Relaxed structures: MoPt on amorphous HfSiO4

The learned potential PET-MAD made the oxide and the electrode by melting and quenching. DFT then relaxed the atoms toward forces of 0.1 eV/Å.

A periodic stack of oxide and electrode (Hf19Mo40O76Pt39Si19), relaxed in r2SCAN:
193
Lattice="10.5 0 0 0 10.5 0 0 0 27.4262" pbc="T T T"
O 10.065 7.529 0.1
O 1.333 9.761 0.264
O 10.017 2.699 0.384
Hf 8.21 5.812 0.368
O 4.259 8.188 0.527
O 6.815 4.484 0.71
Si 5.509 3.6 1.037
O 4.112 4.527 1.274
O 9.241 10.448 1.273
Hf 0.768 6.592 1.691
O 7.399 7.154 1.747
Hf 7.695 9.14 1.749
O 2.897 6.532 1.948
O 5.879 9.774 1.909
Si 1.61 9.852 1.863
Si 4.505 8.884 2.024
Hf 9.77 1.791 2.054
O 9.581 5.597 2.131
O 3.147 9.727 2.315
O 0.701 8.612 2.437
O 1.085 0.779 2.489
O 5.664 2.899 2.469
O 1.569 4.524 2.519
Si 3.113 5.014 2.534
O 8.014 1.946 2.895
O 4.789 7.831 3.199
Si 6.893 2.925 3.549
O 8.625 8.543 3.513
O 0.017 2.776 3.734
O 7.476 4.446 3.686
Hf 7.71 6.422 3.777
O 1 6.641 3.801
O 3.834 4.799 3.95
Hf 0.144 4.816 4.171
Hf 10.383 8.216 4.43
Hf 1.485 1.516 4.487
O 1.087 9.935 4.804
O 9.353 6.308 4.89
O 3.295 1.993 4.968
O 6.325 2.392 4.958
O 6.507 6.955 5.156
Hf 4.716 7.745 5.204
O 4.011 9.647 5.183
O 1.637 4.398 5.381
Si 3.15 4.986 5.469
O 3.241 6.562 5.727
O 0.601 1.32 6.219
Hf 4.809 2.339 6.189
O 10.089 8.937 6.381
O 4.072 4.182 6.537
Si 0.718 10.201 6.496
Si 3.81 9.805 6.774
O 4.709 8.532 7.245
O 2.214 9.789 7.17
O 4.394 0.702 7.324
Pt 10.43 3.712 7.911
Pt 9.51 6.332 8.304
Mo 9.696 9.261 8.452
Pt 6.848 2.651 8.699
Mo 4.446 3.902 8.874
Pt 6.606 5.624 8.965
Pt 7.041 0.067 9.14
Pt 1.316 7.528 9.144
Mo 5.553 8.218 9.173
Mo 1.186 10.295 9.167
Mo 4.51 1.472 9.33
Pt 9.458 1.51 9.306
Mo 1.595 4.972 9.444
Pt 1.833 2.347 9.478
Mo 8.774 4.271 9.786
Mo 7.995 7.961 9.765
Pt 3.896 6.333 9.95
Pt 3.314 9.133 10.418
Mo 10.014 6.26 10.812
Mo 6.401 3.909 11.021
Mo 3.614 3.713 11.128
Mo 0.453 8.872 11.199
Mo 8.707 10.218 11.157
Mo 0.296 3.841 11.391
Mo 6.42 6.665 11.419
Mo 5.967 9.272 11.369
Mo 3.196 1.06 11.454
Pt 0.545 1.121 11.659
Pt 8.479 2.287 11.741
Pt 5.767 1.553 11.8
Pt 1.949 6.068 11.873
Pt 8.569 7.926 12.475
Pt 8.431 5 12.563
Pt 4.224 7.406 12.585
Pt 5.059 4.948 13.064
Pt 2.171 8.895 13.184
Mo 2.265 3.642 13.332
Mo 7.47 0.189 13.398
Pt 4.547 10.278 13.479
Pt 10.114 9.946 13.624
Mo 0.195 7.203 13.767
Mo 4.367 2.423 13.887
Pt 7.009 2.929 13.9
Pt 6.377 8.198 13.948
Mo 1.912 0.842 14.008
Mo 10.275 2.256 13.957
Pt 0.036 4.742 14.538
Pt 2.502 6.041 14.581
Pt 8.311 6.457 14.882
Pt 4.005 8.444 15.477
Pt 8.507 1.234 15.697
Pt 4.716 4.651 15.713
Mo 1.191 8.491 15.714
Pt 6.148 10.366 15.718
Mo 2.264 3.311 15.843
Mo 8.733 8.9 15.869
Mo 8.08 4.096 15.976
Pt 3.604 0.971 16.105
Mo 6.068 6.932 16.213
Mo 0.802 0.758 16.259
Mo 5.929 2.446 16.383
Mo 10.262 3.12 16.733
Mo 0.034 6.445 16.66
Mo 2.946 6.499 17.075
Mo 8.093 7.306 17.724
Mo 5.443 8.811 17.737
Pt 2.743 9.487 17.746
Pt 6.421 4.838 17.942
Mo 10.282 9.225 17.872
Mo 3.84 3.402 17.955
Pt 7.626 10.201 17.971
Mo 7.546 2.498 18.162
Pt 1.416 4.532 18.169
Mo 2.15 1.575 18.328
Pt 5.118 0.952 18.431
Pt 9.838 1.256 18.546
Pt 9.178 4.842 18.461
Mo 1.241 7.247 18.645
Pt 4.73 6.718 18.802
O 8.204 7.44 19.894
O 10.37 9.078 20.185
Hf 7.198 5.753 20.582
O 1.95 1.362 20.664
O 5.205 5.804 20.753
Si 9.272 8.136 20.907
Hf 0.159 0.535 21.033
O 3.461 3.507 21.281
O 8.049 4.144 21.332
Si 3.021 2.024 21.708
O 2.038 6.238 21.686
O 10.034 6.935 21.66
O 9.647 2.014 21.801
O 4.301 1.061 21.884
Hf 3.757 5.343 21.95
O 8.494 9.061 21.993
O 0.123 4.427 22.072
Si 9.28 3.526 22.164
Si 0.591 5.953 22.35
O 7.28 6.795 22.318
O 5.998 9.172 22.752
Si 7.345 8.287 22.884
O 0.504 10.176 22.864
O 2.304 2.056 23.195
Hf 5.484 0.455 23.267
O 6.963 1.694 23.35
O 4.816 6.113 23.501
O 8.765 3.581 23.761
O 0.677 6.179 23.944
O 3.449 4.2 23.981
Si 7.348 2.913 24.328
O 6.098 3.94 24.402
Si 0.797 10.039 24.42
Si 2.394 3.025 24.481
O 7.814 8.389 24.454
Si 4.846 4.95 24.59
O 2.384 10.01 24.753
O 0.947 3.519 24.904
O 4.883 0.806 25.135
O 0.182 8.644 25.189
O 10.433 0.552 25.464
O 5.488 8.7 25.627
O 3.046 2.474 25.848
O 7.901 2.508 25.783
Hf 0.607 6.694 25.805
Hf 9.788 3.187 25.92
Si 7.014 8.243 25.857
O 2.597 7.518 25.991
O 4.615 5.309 26.124
Hf 3.664 9.321 26.117
O 9.563 5.143 26.346
Si 4.266 1.602 26.433
O 7.179 6.749 26.418
Hf 9.969 9.646 26.893
O 7.848 9.163 26.991
O 3.771 0.381 27.338
O 5.243 2.569 27.264
O 1.57 5.727 27.366
Hf 3.513 6.354 27.362

A periodic stack of oxide and electrode (Hf19Mo40O76Pt39Si19), relaxed in r2SCAN:
193
Lattice="10.5 0 0 0 10.5 0 0 0 26.0374" pbc="T T T"
O 7.185 5.474 -0.002
O 5.17 3.923 0.153
Si 6.797 3.911 0.204
O 6.807 8.148 0.153
Si 2.673 9.807 0.327
O 3.122 8.245 0.376
Si 3.575 4.1 0.454
O 6.321 0.354 0.812
Si 10.075 10.223 0.842
O 2.883 5.56 0.909
O 10.448 6.278 0.895
O 1.222 9.977 1.134
O 5.118 6.618 1.246
O 9.273 8.928 1.246
O 3.58 0.248 1.32
Si 3.554 6.992 1.373
O 7.54 3.3 1.488
O 0.302 3.513 1.7
O 3.434 3.183 1.79
Si 5.126 0.29 1.942
Hf 7.393 8.889 1.911
O 9.965 0.912 1.951
Hf 9.133 2.742 2.494
Hf 0.455 5.274 2.501
O 5.302 9.265 2.545
O 3.153 7.369 2.885
Hf 1.346 0.725 3.015
O 7.374 7.264 2.98
O 5.237 1.36 3.105
O 7.74 10.338 3.273
Si 3.281 3.313 3.386
O 2.196 4.529 3.576
O 9.354 4.538 3.558
O 2.761 1.855 3.881
O 0.16 1.922 4.152
O 8.075 2.307 4.194
O 1.297 9.814 4.202
O 0.732 6.554 4.26
Hf 4.568 8.328 4.258
O 4.463 3.522 4.497
Si 7.77 0.714 4.605
O 4.652 6.188 4.568
Si 7.436 7.25 4.598
Hf 2.699 6.018 4.957
O 8.914 7.752 4.993
O 3.843 10.124 5.024
Hf 4.717 1.418 5.102
O 7.198 5.736 5.172
O 6.301 8.238 5.163
Hf 8.551 4.142 5.444
O 9.07 0.294 5.507
O 6.454 0.663 5.518
Si 10.236 7.005 5.508
Si 10.228 1.417 5.648
O 3.043 7.859 5.552
Hf 5.399 4.915 6.023
O 6.767 3.45 6.091
Hf 2.045 9.489 6.115
O 9.84 5.584 6.182
O 0.999 0.803 6.442
O 9.639 2.709 6.444
O 0.579 8.059 6.403
O 3.316 5.135 6.604
Pt 4.424 2.432 7.767
Pt 6.895 3.339 8.301
Pt 3.643 10.379 8.266
Pt 8.496 10.431 8.448
Pt 6.051 5.913 8.507
Mo 0.999 0.867 8.552
Mo 9.424 2.457 8.632
Pt 9.261 5.265 8.586
Pt 0.246 8.668 8.616
Mo 3.378 4.9 8.672
Pt 8.196 7.719 8.823
Mo 6.131 0.761 8.852
Pt 2.964 7.955 8.874
Pt 5.588 8.583 8.885
Pt 1.008 3.82 9.135
Mo 1.08 6.293 9.523
Mo 2.873 1.867 9.789
Mo 5.303 4.059 10.385
Mo 7.872 1.935 10.48
Mo 7.876 4.629 10.549
Mo 1.923 9.954 10.547
Mo 9.861 10.361 10.629
Mo 4.062 6.262 10.692
Mo 6.504 6.992 10.948
Mo 9.77 7.666 10.937
Pt 7.223 9.547 10.887
Mo 0.483 2.129 11.024
Pt 5.23 1.352 11.166
Mo 4.4 9.24 11.285
Pt 2.77 3.849 11.431
Mo 0.496 5.247 11.727
Pt 2.007 7.571 11.67
Mo 2.863 1.191 12.594
Pt 6.572 3.206 12.589
Pt 9.212 3.417 12.607
Pt 8.356 6.122 12.744
Pt 7.648 0.664 12.951
Mo 9.117 8.893 13.029
Pt 10.435 0.764 13.116
Pt 5.543 5.671 13.09
Mo 6.663 8.286 13.216
Mo 2.684 5.546 13.461
Mo 4.953 10.498 13.53
Pt 3.956 7.894 13.604
Pt 1.858 9.494 13.566
Pt 1.25 3.187 13.693
Mo 4.168 3.33 13.651
Pt 0.288 6.974 13.706
Mo 7.259 4.514 14.923
Mo 9.81 4.909 14.895
Pt 6.44 1.873 14.952
Mo 9.164 1.988 14.959
Pt 8.251 7.285 15.308
Pt 10.406 9.132 15.418
Mo 1.323 0.956 15.472
Pt 3.849 1.545 15.502
Mo 4.363 6.062 15.504
Mo 2.015 6.985 15.629
Pt 5.655 8.67 15.614
Mo 7.961 10.204 15.657
Mo 3.082 9.353 15.914
Mo 2.674 3.966 16.101
Mo 5.427 3.636 16.635
Pt 0.235 3.195 16.697
Mo 8.631 5.014 17.001
Mo 5.896 0.43 17.14
Pt 6.344 6.179 17.122
Mo 10.159 0.435 17.343
Pt 7.991 2.29 17.267
Pt 0.658 5.847 17.401
Mo 9.014 8.303 17.624
Mo 2.298 1.764 17.723
Pt 1.235 8.642 17.76
Pt 3.582 7.281 17.896
Mo 3.781 4.705 18.082
Pt 6.016 8.569 18.284
Pt 3.686 9.994 18.309
Mo 7.945 10.296 18.529
Pt 4.782 2.097 18.66
Hf 10.108 2.9 19.225
O 9.098 4.651 19.216
O 9.785 0.874 19.646
O 9.002 7.276 19.685
O 1.545 2.56 19.79
O 6.749 5.622 20.105
Si 8.328 5.769 20.059
O 3.654 4.025 20.286
O 7.581 0.52 20.69
O 5.869 2.611 20.931
Si 2.519 3.071 21.021
Si 9.093 1.049 21.122
Hf 5.483 4.605 21.198
Si 9.632 7.364 21.246
O 9.128 2.69 21.343
O 0.704 7.463 21.418
Si 6.359 1.224 21.565
O 9.044 5.832 21.556
O 5.244 0.1 21.757
O 3.109 1.884 21.971
O 1.663 4.042 21.996
O 8.773 8.461 22.023
O 4.423 5.972 22.239
O 9.731 0.297 22.335
O 1.836 9.859 22.519
O 6.376 7.735 22.634
O 6.817 4.505 22.694
Hf 3.672 0.2 22.947
O 7.213 1.663 22.925
Hf 1.809 7.854 23.008
Hf 8.313 3.509 23.201
Si 4.976 7.162 23.175
O 3.833 8.355 23.177
Si 7.748 8.298 23.29
Hf 0.453 0.186 23.848
O 0.547 2.144 23.897
Hf 1.264 3.968 23.905
O 7.445 9.703 24.002
O 1.395 6.112 24.052
O 9.774 4.617 24.217
O 8.432 7.21 24.257
O 0.437 8.451 24.335
O 4.91 0.815 24.396
O 5.178 6.621 24.69
Hf 6.738 0.804 24.844
O 2.428 10.418 24.906
O 7.375 2.921 25.037
Hf 10.133 6.597 25.022
O 2.731 3.645 25.215
O 9.695 0.289 25.446
Si 6.125 6.73 26.003

A periodic stack of oxide and electrode (Hf19Mo40O76Pt39Si19), relaxed in r2SCAN:
193
Lattice="10.5 0 0 0 10.5 0 0 0 26.6941" pbc="T T T"
Si 1.594 7.757 0.109
O 8.789 8.651 0.062
O 4.731 7.561 0.364
O 9.748 0.906 0.486
O 5.758 1.75 0.559
Hf 5.962 3.827 0.604
O 3.517 0.37 0.799
O 4.174 4.916 1.027
O 1.32 9.084 0.976
O 5.827 9.816 1.023
Hf 1.626 0.695 1.272
O 2.18 6.763 1.274
O 0.181 4.42 1.362
O 8.999 6.556 1.37
Si 4.959 0.617 1.456
Hf 2.107 4.37 1.617
Si 5.362 8.377 1.596
O 2.212 2.438 1.946
Si 9.189 1.114 2.049
O 6.82 4.882 2.139
O 6.657 7.721 2.242
Hf 8.995 4.567 2.289
O 8.232 10.356 2.287
O 8.639 2.566 2.41
Hf 8.46 8.395 2.432
O 4.168 8.632 2.655
O 0.123 0.798 2.792
Hf 2.085 7.994 2.973
O 4.878 0.811 3.077
O 5.101 3.5 3.342
O 2.205 10.01 3.311
O 0.103 8.112 3.405
O 1.981 4.906 3.527
Si 5.883 4.92 3.511
O 4.855 6.181 3.666
O 9.523 5.261 4.028
O 8.347 8.496 4.388
Hf 4.185 9.877 4.43
Hf 1.081 0.757 4.63
O 0.799 2.685 4.671
O 6.926 4.974 4.703
O 2.978 7.624 4.738
Hf 4.538 2.333 4.919
Si 1.697 4.03 4.892
Si 9.872 8.44 4.906
Si 4.474 6.931 5.093
O 2.99 0.859 5.222
O 3.132 3.573 5.45
O 5.237 8.377 5.396
O 10.484 9.825 5.458
O 5.444 0.484 5.638
Si 9.872 5.571 5.596
O 10.091 7.17 5.848
O 0.831 4.939 5.92
O 5.765 3.015 6.324
O 4.85 5.904 6.252
O 8.708 5.06 6.614
Hf 6.559 4.849 6.668
Mo 5.794 9.471 7.259
Mo 6.222 1.421 7.595
Pt 8.297 10.437 7.638
Mo 9.017 5.074 8.766
Pt 6.438 6.351 8.841
Pt 1.04 5.764 8.893
Pt 9.537 2.449 8.974
Pt 1.679 3.039 9.015
Pt 9.34 7.716 8.962
Pt 4.176 8.766 9.091
Pt 4.326 3.141 9.219
Pt 1.596 8.277 9.204
Pt 2.418 0.428 9.299
Pt 7.044 3.436 9.32
Pt 10.257 10.267 9.258
Mo 6.985 8.88 9.394
Mo 5.149 0.652 9.611
Mo 7.829 0.75 10.06
Mo 0.014 4.164 10.756
Pt 2.754 4.968 10.788
Mo 5.387 4.896 10.893
Mo 7.981 5.842 10.927
Mo 0.727 1.527 11.019
Mo 10.361 6.721 11.201
Pt 5.418 7.422 11.184
Mo 2.836 7.432 11.318
Mo 8.727 8.798 11.441
Mo 3.072 2.297 11.461
Pt 5.961 2.244 11.564
Pt 0.908 9.372 11.607
Pt 3.595 10.003 11.736
Mo 8.599 2.998 11.912
Pt 6.347 9.913 11.887
Pt 9.389 0.506 12.73
Pt 1 3.293 13.137
Pt 6.691 4.56 13.104
Pt 3.93 4.237 13.153
Mo 9.44 5.147 13.191
Pt 1.658 5.966 13.226
Mo 7.362 7.315 13.167
Mo 1.686 0.667 13.36
Mo 4.205 1.479 13.578
Mo 10.251 8.016 13.593
Pt 2.424 8.543 13.812
Pt 7.098 1.461 13.867
Mo 4.778 6.882 13.869
Mo 4.979 9.412 14.011
Mo 7.871 9.474 14.555
Mo 8.309 3.517 15.088
Pt 0.118 1.729 15.232
Pt 5.349 3.174 15.236
Mo 2.549 2.949 15.305
Pt 0.27 4.53 15.442
Pt 6.497 5.548 15.525
Mo 8.976 6.75 15.568
Mo 10.229 9.631 15.578
Mo 3.661 5.425 15.707
Mo 2.661 0.292 15.765
Pt 1.228 7.124 15.753
Mo 5.579 0.215 16.064
Mo 6.493 8.009 16.15
Mo 3.714 8.318 16.206
Pt 8.168 1.108 16.313
Pt 4.209 2.188 17.358
Mo 6.987 3.474 17.374
Mo 8.877 8.498 17.366
Mo 1.915 4.085 17.487
Pt 9.769 3.067 17.619
Pt 1.39 9.174 17.635
Mo 1.503 1.553 17.656
Pt 10.271 5.811 17.737
Mo 4.846 4.955 17.845
Mo 2.774 6.61 17.861
Pt 7.536 6.072 17.975
Mo 4.093 9.939 17.965
Pt 6.938 10.1 18.239
Pt 9.787 0.319 18.308
Pt 5.241 7.577 18.403
Mo 7.816 2.077 19.027
Si 3.816 2.433 19.509
O 4.365 3.95 20.044
O 2.304 2.091 20.083
O 4.822 1.595 20.629
O 3.406 9.586 20.874
O 7.324 2.834 20.985
O 1.764 7.249 21.151
O 4.354 7.137 21.417
O 1.482 4.554 21.544
Si 3.073 8.156 21.493
Hf 5.42 3.387 21.627
Hf 1.493 2.578 21.852
O 10.098 2.252 22.138
Si 1.228 6.023 22.112
Hf 4.182 0.453 22.179
O 6.743 6.008 22.23
O 5.714 9.701 22.518
Hf 8.245 2.095 22.612
O 3.65 2.696 22.613
O 10.199 6.247 22.58
Si 5.236 6.441 22.582
O 8.216 0.136 22.696
O 2.044 0.613 22.684
O 4.673 4.916 22.887
O 6.037 1.921 23.149
O 2.788 8.534 23.151
Si 7.136 9.56 23.252
Hf 8.41 6.236 23.372
O 7.864 8.136 23.353
O 2.237 6.088 23.473
O 8.259 4.018 23.841
O 1.615 3.081 23.929
O 4.809 7.279 23.916
Hf 3.41 4.045 24.273
Si 3.175 7.245 24.275
O 4.015 0.383 24.405
Hf 1.967 10.223 24.382
O 0.01 9.918 24.675
O 6.94 10.066 24.862
Hf 5.643 1.282 25.008
O 8.096 1.788 24.959
O 4.836 3.137 25.334
Si 8.581 3.339 25.306
O 8.55 6.29 25.341
O 3.458 5.971 25.435
Si 1.166 2.83 25.463
O 2.491 8.25 25.478
O 10.151 3.251 25.585
Hf 8.926 10.359 25.65
O 1.543 1.274 25.856
O 5.97 5.423 26.081
O 0.32 7.061 26.14
O 2.208 3.834 26.159
Si 9.241 7.074 26.535
Si 4.603 6.045 26.596
O 7.879 3.764 26.675

A periodic stack of oxide and electrode (Hf19Mo40O76Pt39Si19), relaxed in r2SCAN:
193
Lattice="10.5 0 0 0 10.5 0 0 0 27.3253" pbc="T T T"
O 9.408 3.282 0.043
Si 9.034 8.703 0.307
O 1.974 2.878 0.438
Hf 7.665 3.936 0.645
O 8.765 10.306 0.552
O 1.333 0.167 0.736
O 5.609 7.185 0.877
O 4.367 1.552 0.967
Hf 0.248 4.149 1.136
O 2.618 7.753 1.114
O 7.238 1.947 1.546
Si 7.756 0.378 1.671
O 9.075 7.903 1.705
Hf 4.814 8.87 1.716
O 6.392 10.005 1.682
O 5.913 4.251 1.84
Hf 2.194 1.445 1.911
O 8.937 4.917 1.927
O 0.789 6.002 2.36
O 0.502 2.593 2.528
Si 2.121 6.963 2.455
Hf 5.379 2.366 2.621
O 3.316 10.074 2.587
O 3.404 6.108 2.952
O 8.602 0.253 3.089
Hf 5.42 5.834 3.131
Hf 9.282 6.594 3.129
O 3.388 2.751 3.181
O 5.423 7.997 3.371
O 1.682 8.189 3.502
O 7.359 6.275 3.636
O 1.393 0.503 3.764
O 5.41 0.881 3.896
Si 2.358 9.659 3.86
Hf 10.296 1.912 4.337
O 5.812 3.555 4.321
O 8.45 2.682 4.426
O 8.811 8.325 4.351
Si 8.607 9.935 4.528
Hf 3.033 3.163 5.121
O 9.742 5.734 5.079
O 5.244 6.224 5.126
Hf 6.748 7.803 5.05
Si 7.1 3.088 5.235
O 3.242 9.48 5.191
O 7.126 9.873 5.191
O 9.705 0.26 5.368
O 1.033 3.145 5.351
Hf 5.117 0.179 5.687
O 2.935 5.048 5.792
O 3.75 1.666 6.072
O 7.535 4.354 6.126
Hf 3.757 7.225 6.078
O 6.593 1.863 6.23
O 5.272 8.626 6.161
Si 8.594 5.547 6.261
O 1.668 7.282 6.421
Hf 1.059 5.412 6.507
O 7.721 6.868 6.64
O 9.65 5.192 7.431
Pt 10.468 0.009 7.97
Mo 6.737 1.847 8.237
Pt 2.366 1.189 8.299
Mo 1.723 8.282 8.362
Pt 4.187 6.938 8.599
Mo 7.051 7.041 8.814
Pt 5.879 4.635 8.907
Pt 6.094 9.5 8.905
Pt 1.782 5.26 9.062
Pt 9.682 8.225 9.27
Mo 8.33 0.433 9.431
Mo 9.558 5.561 9.429
Pt 4.706 1.43 9.476
Mo 3.497 9.461 9.601
Pt 0.163 2.507 9.707
Pt 8.149 3.269 9.662
Mo 2.702 2.959 10.192
Mo 1.206 10.367 10.186
Mo 1.452 7.338 10.598
Pt 3.976 5.242 10.703
Mo 7.376 5.692 10.793
Mo 7.687 8.691 10.963
Pt 5.256 7.682 11.082
Pt 6.058 3.083 11.408
Pt 6.131 0.274 11.492
Pt 9.674 6.987 11.736
Pt 3.363 0.881 11.817
Mo 8.465 1.653 11.803
Pt 9.519 4.169 11.849
Pt 9.831 9.999 11.818
Mo 1.585 4.979 12.018
Pt 2.936 8.717 12.034
Mo 1.101 2.316 12.109
Pt 3.779 3.507 12.751
Mo 3.765 6.375 13.048
Pt 6.157 5.091 13.182
Mo 7.111 7.517 13.217
Mo 1.585 10.241 13.626
Pt 1.198 7.145 13.684
Mo 7.568 2.797 13.846
Pt 4.959 8.852 13.765
Mo 7.31 10.425 13.831
Mo 9.317 8.566 13.922
Mo 4.903 1.088 13.974
Pt 8.872 5.722 14.016
Pt 9.826 0.89 14.165
Pt 10.411 3.516 14.377
Mo 2.37 1.98 14.463
Pt 2.238 4.796 14.643
Mo 4.93 3.76 15.191
Pt 5.322 6.65 15.404
Pt 3.172 9.746 15.621
Mo 7.257 4.805 15.816
Pt 0.58 8.814 15.776
Mo 7.842 7.767 15.872
Mo 0.182 6.029 15.95
Mo 2.717 7.071 15.995
Mo 5.836 9.771 16.086
Mo 6.739 1.841 16.153
Mo 9.257 2.256 16.363
Mo 8.711 10.274 16.409
Mo 3.996 1.679 16.598
Mo 1.295 0.802 16.742
Mo 1.254 3.492 16.806
Mo 3.631 4.841 17.133
Pt 9.16 4.547 17.735
Mo 6.826 6.243 17.715
Pt 4.488 8.125 17.707
Pt 5.793 3.593 17.964
Pt 9.436 7.229 17.989
Mo 1.338 5.581 18.129
Pt 1.703 8.157 18.201
Pt 7.221 8.961 18.227
Mo 5.431 0.626 18.294
Pt 7.902 1.771 18.513
Pt 10.069 9.845 18.477
Mo 2.748 0.109 18.582
Pt 0.088 1.945 18.743
Mo 2.806 2.508 18.734
O 0.545 4.977 20.304
O 2.957 3.492 20.651
O 7.612 9.438 20.681
O 8.592 4.054 20.759
O 8.694 6.715 20.807
Si 9.535 5.341 20.98
O 5.526 0.624 21.083
O 6.051 3.501 21.336
Si 1.754 4.397 21.311
O 7.947 1.61 21.399
Si 7.062 0.241 21.466
Hf 4.52 2.344 21.575
Si 7.606 3.184 21.689
O 2.396 5.712 21.958
Hf 7.878 8.01 22.099
O 1.147 3.421 22.471
O 9.984 5.37 22.521
O 2.199 8.22 22.633
O 2.565 1.287 22.927
O 6.228 7.275 22.863
O 7.291 10.08 23.004
O 7.926 3.543 23.242
Si 2.341 6.723 23.207
O 3.654 3.487 23.334
O 5.596 1.883 23.448
Si 2.173 2.762 23.528
O 9.24 7.683 23.496
Hf 2.73 9.862 23.541
Si 9.946 6.264 23.853
O 3.8 6.546 23.948
O 4.589 9.561 23.936
Si 5.409 6.645 24.104
O 6.077 5.095 24.227
O 1.052 6.413 24.205
Hf 6.004 0.233 24.442
Si 7.622 4.404 24.579
O 8.88 5.412 24.812
Hf 4.963 3.296 24.934
O 1.684 2.943 25.05
O 1.94 9.648 25.212
O 5.73 7.306 25.533
O 4.265 1.49 25.621
O 6.988 3.354 25.689
O 3.707 4.183 26.135
O 6.234 0.332 26.422
Si 2.156 3.787 26.408
O 1.17 4.98 26.847
O 7.756 8.157 26.789
Si 6.588 7.045 26.906
O 10.43 8.462 26.88
Si 4.72 0.654 26.965
O 7.222 5.578 26.95
Hf 1.778 9.098 27.098
O 3.976 9.732 27.222
